Relaxed structures from a DFT study of gaseous HfCp2Br; name: bromobis(cyclopentadienyl)hafnium

They can include metastable forms and fragments. An ion may have rearranged or come apart. Learned potentials proposed many of the starting structures.

The neutral form of HfCp2Br (1 Br, 10 C, 10 H and 1 Hf atoms, doublet), relaxed in ωB97X-D3(BJ):
22
pbc="F F F"
Hf 0.586 0.143 0.099
C 0.984 0.151 -2.367
C 0.801 1.496 -1.974
C -0.528 1.644 -1.483
C -1.166 0.376 -1.602
C -0.226 -0.553 -2.13
H 1.912 -0.28 -2.743
H 1.564 2.272 -1.996
H -0.992 2.572 -1.149
H -2.203 0.161 -1.349
H -0.41 -1.604 -2.348
C -1.086 0.239 1.915
C -1.312 -0.963 1.188
C -0.18 -1.812 1.359
C 0.726 -1.137 2.225
C 0.172 0.117 2.563
H -1.77 1.084 1.995
H -2.204 -1.204 0.613
H -0.063 -2.82 0.962
H 1.705 -1.502 2.535
H 0.652 0.88 3.176
Br 3.036 0.74 0.513

The cation of HfCp2Br (1 Br, 10 C, 10 H and 1 Hf atoms, charge +1, singlet), relaxed in ωB97X-D3(BJ):
22
pbc="F F F"
Hf 0.522 0.275 -0.242
C -0.398 0.231 -2.522
C 0.299 -0.986 -2.34
C -0.368 -1.728 -1.319
C -1.496 -0.976 -0.899
C -1.5 0.249 -1.616
H -0.126 1.023 -3.222
H 1.198 -1.292 -2.877
H -0.093 -2.723 -0.965
H -2.225 -1.28 -0.149
H -2.247 1.041 -1.528
C 0.171 1.66 1.754
C 1.448 1.062 1.914
C 1.262 -0.342 2.016
C -0.133 -0.611 1.943
C -0.809 0.628 1.778
H -0.023 2.73 1.646
H 2.403 1.586 1.935
H 2.054 -1.083 2.148
H -0.6 -1.593 2.026
H -1.888 0.769 1.713
Br 2.548 1.362 -1.196

The anion of HfCp2Br (1 Br, 10 C, 10 H and 1 Hf atoms, charge -1, singlet), relaxed in ωB97X-D3(BJ):
22
pbc="F F F"
Hf 0.527 0.129 0.088
C 1.087 0.12 -2.374
C 0.714 1.436 -2.065
C -0.626 1.445 -1.568
C -1.086 0.076 -1.628
C 0 -0.763 -2.086
H 2.09 -0.192 -2.671
H 1.385 2.296 -2.085
H -1.23 2.33 -1.37
H -2.324 -0.823 0.705
H -0.054 -1.819 -2.346
C -0.983 0.524 1.923
C -1.377 -0.675 1.218
C -0.357 -1.684 1.403
C 0.611 -1.111 2.286
C 0.238 0.205 2.596
H -1.581 1.421 2.074
H -2.105 -0.257 -1.443
H -0.407 -2.729 1.099
H 1.554 -1.578 2.575
H 0.849 0.91 3.161
Br 3.073 0.739 0.508
